Relaxed structures from a DFT study of the step O-H* + RuCp2 → O-Ru(C5H5)* + CpH on α-cristobalite SiO2(101) with 4.9 single silanols per nm²

They can include metastable forms, forms that only their symmetry keeps from distorting, and reference structures, such as a clean host or a free molecule. Many lattices were held, and may come from another functional. Learned potentials proposed many of the starting structures, and made any amorphous part.

A slab (5 C, 20 H, 64 O, 1 Ru and 32 Si atoms), relaxed in r2SCAN+rVV10 with the first 40 atoms held:
122
Lattice="12.8567 0 0 -2.0524 12.6918 0 0 0 22" pbc="T T F"
H 7.08 2.814 4.75
H 3.353 5.987 4.75
H -0.375 9.16 4.75
H 8.755 12.333 4.75
H 1.73 0.184 5.224
H 10.859 3.357 5.224
H 7.132 6.53 5.224
H 3.405 9.703 5.224
O 5.86 1.102 6.082
Si 6.589 2.542 6.105
O 2.133 4.275 6.082
Si 2.862 5.715 6.105
O 11.262 7.448 6.082
Si -0.866 8.888 6.105
O 7.535 10.621 6.082
Si 8.264 12.061 6.105
O 9.267 0.518 6.524
O 5.539 3.691 6.524
O 1.812 6.864 6.524
O 10.941 10.037 6.524
Si 2.254 0.295 6.593
O 0 2.816 6.648
Si 11.383 3.467 6.593
O 9.129 5.989 6.648
Si 7.656 6.64 6.593
O 5.402 9.162 6.648
Si 3.929 9.813 6.593
O 1.675 12.335 6.648
O 2.383 1.84 7.04
O 11.512 5.013 7.04
O 7.785 8.186 7.04
O 4.058 11.358 7.04
Si 5.232 0.017 7.095
Si 1.505 3.19 7.095
Si 10.634 6.363 7.095
Si 6.907 9.536 7.095
O 7.806 2.577 7.164
O 4.078 5.75 7.164
O 0.351 8.923 7.164
O 9.481 12.096 7.164
Si 9.105 1.72 7.602
O 10.407 2.676 7.616
Si 5.377 4.889 7.603
O 6.679 5.848 7.617
Si 1.653 8.067 7.608
O 2.957 9.019 7.614
Si 10.781 11.238 7.604
O -0.777 12.197 7.614
O 5.275 0.69 8.551
O 1.521 3.826 8.58
O 10.649 7.004 8.575
O 6.9 10.174 8.581
O 8.919 1.148 9.106
O 5.179 4.293 9.093
O 1.476 7.512 9.118
O 10.583 10.662 9.101
O 1.693 11.715 9.868
Si 4.53 0.433 9.953
O -0.004 2.226 10.004
Si 0.837 3.613 10.021
O 9.138 5.382 9.99
Si 9.953 6.785 10.008
O 5.442 8.54 10.04
Si 6.23 9.954 10.029
O 3.517 1.656 10.243
O -0.138 4.863 10.34
O 8.953 8.015 10.323
O 5.215 11.17 10.367
Si 9.369 1.389 10.643
Si 5.615 4.511 10.638
Si 11.064 10.9 10.633
Si 1.906 7.785 10.662
O 10.828 0.777 10.946
O 7.096 3.931 10.918
O -0.325 10.309 10.898
O 9.48 2.959 11
O 5.711 6.084 10.982
O 3.362 7.159 10.985
O 2.027 9.35 11.009
O -1.701 12.477 10.975
O 5.691 0.485 11.089
Si 12.383 1.159 11.139
Si 8.639 4.333 11.129
O 7.401 9.996 11.149
Si 1.223 10.765 11.126
O 1.979 3.589 11.17
O 11.099 6.794 11.151
Si 4.928 7.481 11.166
Si 3.304 2.697 11.467
Si -0.405 5.97 11.493
Si 8.729 9.129 11.48
Si 4.954 12.34 11.451
O 8.295 0.613 11.585
O 4.564 3.713 11.578
O 0.828 7.011 11.601
O 9.998 10.124 11.585
O 1.574 11.572 12.452
O -0.206 1.813 12.609
O 8.885 5.015 12.592
O 5.236 8.092 12.644
H 3.265 0.913 12.814
O 3.006 1.855 12.827
H 0.712 1.754 12.915
H 9.798 4.977 12.913
O -0.737 5.233 12.91
H 6.172 8.113 12.893
O 8.377 8.387 12.892
O 4.598 11.66 12.922
H 8.748 7.508 13.033
H -0.337 4.37 13.066
H 5.3 11.147 13.337
H 2.968 7.947 13.945
Ru 2.748 10.756 13.934
H 0.531 9.056 14.387
C 2.758 8.785 14.594
C 1.465 9.377 14.826
H 4.796 9.294 15.391
C 3.737 9.51 15.355
C 1.659 10.503 15.687
C 3.066 10.583 16.009
H 0.892 11.189 16.022
H 3.528 11.343 16.625

A slab (5 C, 20 H, 64 O, 1 Ru and 32 Si atoms), relaxed in rev-vdW-DF2 with the first 40 atoms held:
122
Lattice="12.8567 0 0 -2.0524 12.6918 0 0 0 22" pbc="T T F"
H 7.08 2.814 4.75
H 3.353 5.987 4.75
H -0.375 9.16 4.75
H 8.755 12.333 4.75
H 1.73 0.184 5.224
H 10.859 3.357 5.224
H 7.132 6.53 5.224
H 3.405 9.703 5.224
O 5.86 1.102 6.082
Si 6.589 2.542 6.105
O 2.133 4.275 6.082
Si 2.862 5.715 6.105
O 11.262 7.448 6.082
Si -0.866 8.888 6.105
O 7.535 10.621 6.082
Si 8.264 12.061 6.105
O 9.267 0.518 6.524
O 5.539 3.691 6.524
O 1.812 6.864 6.524
O 10.941 10.037 6.524
Si 2.254 0.295 6.593
O 0 2.816 6.648
Si 11.383 3.467 6.593
O 9.129 5.989 6.648
Si 7.656 6.64 6.593
O 5.402 9.162 6.648
Si 3.929 9.813 6.593
O 1.675 12.335 6.648
O 2.383 1.84 7.04
O 11.512 5.013 7.04
O 7.785 8.186 7.04
O 4.058 11.358 7.04
Si 5.232 0.017 7.095
Si 1.505 3.19 7.095
Si 10.634 6.363 7.095
Si 6.907 9.536 7.095
O 7.806 2.577 7.164
O 4.078 5.75 7.164
O 0.351 8.923 7.164
O 9.481 12.096 7.164
Si 9.107 1.716 7.624
O 10.417 2.677 7.648
Si 5.378 4.884 7.626
O 6.689 5.848 7.648
Si 1.653 8.062 7.63
O 2.967 9.02 7.646
Si 10.782 11.233 7.626
O -0.768 12.197 7.646
O 5.28 0.697 8.565
O 1.524 3.835 8.591
O 10.653 7.014 8.586
O 6.901 10.184 8.593
O 8.907 1.134 9.137
O 5.166 4.275 9.123
O 1.46 7.496 9.148
O 10.566 10.646 9.131
O 1.699 11.691 9.887
Si 4.524 0.43 9.973
O 0.005 2.2 10.023
Si 0.831 3.61 10.04
O 9.148 5.358 10.007
Si 9.948 6.783 10.026
Si 6.223 9.954 10.049
O 5.449 8.518 10.057
O 3.488 1.652 10.258
O 8.918 8.007 10.337
O -0.173 4.855 10.354
O 5.18 11.164 10.388
Si 9.385 1.363 10.683
Si 5.63 4.482 10.676
Si 1.919 7.755 10.7
Si 11.074 10.866 10.672
O 7.114 3.867 10.94
O -0.311 10.24 10.914
O 10.845 0.715 10.971
O 5.767 6.061 11.031
O 3.377 7.094 11.002
O -1.652 12.45 11.031
O 5.679 0.505 11.133
O 9.533 2.939 11.056
O 2.077 9.327 11.064
Si 12.403 1.132 11.18
O 1.974 3.614 11.207
Si 8.658 4.309 11.168
O 11.093 6.821 11.188
Si 4.946 7.455 11.203
O 7.393 10.02 11.189
Si 1.236 10.738 11.162
Si 3.289 2.688 11.507
Si -0.421 5.959 11.533
Si 8.712 9.116 11.521
Si 4.94 12.334 11.496
O 8.302 0.595 11.644
O 4.575 3.69 11.639
O 10.006 10.096 11.647
O 0.838 6.987 11.662
O 1.561 11.571 12.495
O 8.887 5.015 12.639
O -0.2 1.805 12.66
O 5.234 8.079 12.694
H 3.229 0.876 12.847
O 2.96 1.828 12.866
H 6.18 8.101 12.95
O 8.331 8.354 12.933
H 0.733 1.757 12.963
H 9.81 4.976 12.966
O -0.784 5.204 12.95
O 4.576 11.646 12.979
H -0.398 4.319 13.093
H 8.691 7.455 13.058
H 5.293 11.141 13.402
Ru 2.716 10.778 14.007
H 2.971 7.956 14.064
H 0.494 9.048 14.428
C 2.732 8.809 14.698
C 1.421 9.392 14.888
C 3.685 9.557 15.481
H 4.752 9.349 15.553
C 1.578 10.536 15.742
C 2.982 10.636 16.102
H 0.789 11.219 16.054
H 3.422 11.413 16.726

A slab (5 C, 20 H, 64 O, 1 Ru and 32 Si atoms), relaxed in PBEsol with the first 40 atoms held:
122
Lattice="12.8567 0 0 -2.0524 12.6918 0 0 0 22" pbc="T T F"
H 7.08 2.814 4.75
H 3.353 5.987 4.75
H -0.375 9.16 4.75
H 8.755 12.333 4.75
H 1.73 0.184 5.224
H 10.859 3.357 5.224
H 7.132 6.53 5.224
H 3.405 9.703 5.224
O 5.86 1.102 6.082
Si 6.589 2.542 6.105
O 2.133 4.275 6.082
Si 2.862 5.715 6.105
O 11.262 7.448 6.082
Si -0.866 8.888 6.105
O 7.535 10.621 6.082
Si 8.264 12.061 6.105
O 9.267 0.518 6.524
O 5.539 3.691 6.524
O 1.812 6.864 6.524
O 10.941 10.037 6.524
Si 2.254 0.295 6.593
O 0 2.816 6.648
Si 11.383 3.467 6.593
O 9.129 5.989 6.648
Si 7.656 6.64 6.593
O 5.402 9.162 6.648
Si 3.929 9.813 6.593
O 1.675 12.335 6.648
O 2.383 1.84 7.04
O 11.512 5.013 7.04
O 7.785 8.186 7.04
O 4.058 11.358 7.04
Si 5.232 0.017 7.095
Si 1.505 3.19 7.095
Si 10.634 6.363 7.095
Si 6.907 9.536 7.095
O 7.806 2.577 7.164
O 4.078 5.75 7.164
O 0.351 8.923 7.164
O 9.481 12.096 7.164
Si 9.109 1.72 7.619
O 10.415 2.679 7.636
Si 5.379 4.886 7.621
O 6.685 5.85 7.636
Si 1.655 8.066 7.629
O 2.965 9.019 7.633
Si 10.783 11.235 7.622
O -0.769 12.198 7.635
O 5.275 0.682 8.565
O 1.523 3.828 8.588
O 10.657 7.007 8.582
O 6.885 10.169 8.596
O 8.931 1.164 9.141
O 5.186 4.288 9.121
O 10.581 10.671 9.134
O 1.475 7.538 9.16
O 1.694 11.695 9.913
Si 4.52 0.428 9.972
O -0.007 2.211 10.019
Si 0.83 3.609 10.034
O 9.114 5.384 9.99
Si 9.942 6.787 10.013
O 5.42 8.543 10.088
Si 6.219 9.958 10.058
O 3.492 1.655 10.237
O -0.163 4.859 10.338
O 8.933 8.025 10.311
O 5.204 11.186 10.402
Si 9.371 1.414 10.692
Si 5.605 4.506 10.683
Si 1.891 7.788 10.724
Si 11.05 10.898 10.684
O 10.826 0.796 11.035
O 7.092 3.934 10.997
O 5.701 6.082 11.035
O -0.333 10.306 10.965
O 5.679 0.52 11.119
O 9.49 2.988 11.063
O 3.348 7.154 11.058
O 2.018 9.35 11.124
O -1.711 12.474 11.053
Si 12.391 1.178 11.203
O 1.972 3.609 11.194
Si 8.639 4.365 11.179
O 11.081 6.807 11.174
Si 4.92 7.488 11.237
O 7.396 10.015 11.184
Si 1.217 10.777 11.203
Si 3.281 2.68 11.488
Si -0.433 5.951 11.516
Si 8.711 9.109 11.506
Si 4.943 12.364 11.488
O 8.288 0.638 11.638
O 4.558 3.687 11.625
O 9.99 10.102 11.641
O 0.808 6.99 11.654
O 1.558 11.633 12.517
O 8.924 5.094 12.625
O -0.149 1.869 12.657
O 5.259 8.087 12.72
H 3.2 0.849 12.795
O 2.935 1.808 12.83
H 0.804 1.82 12.909
H 9.869 5.064 12.9
O -0.81 5.179 12.917
H 6.221 8.131 12.924
O 8.327 8.318 12.896
H -0.454 4.275 13.026
H 8.65 7.396 12.971
O 4.561 11.711 12.978
H 5.271 11.228 13.436
Ru 2.729 11.016 14.077
H 0.989 8.817 14.451
H 3.685 8.419 14.608
C 1.701 9.461 14.973
C 3.13 9.239 15.072
C 1.401 10.693 15.641
H 0.419 11.161 15.724
C 3.704 10.31 15.835
H 4.757 10.425 16.1
C 2.649 11.23 16.144
H 2.765 12.182 16.666
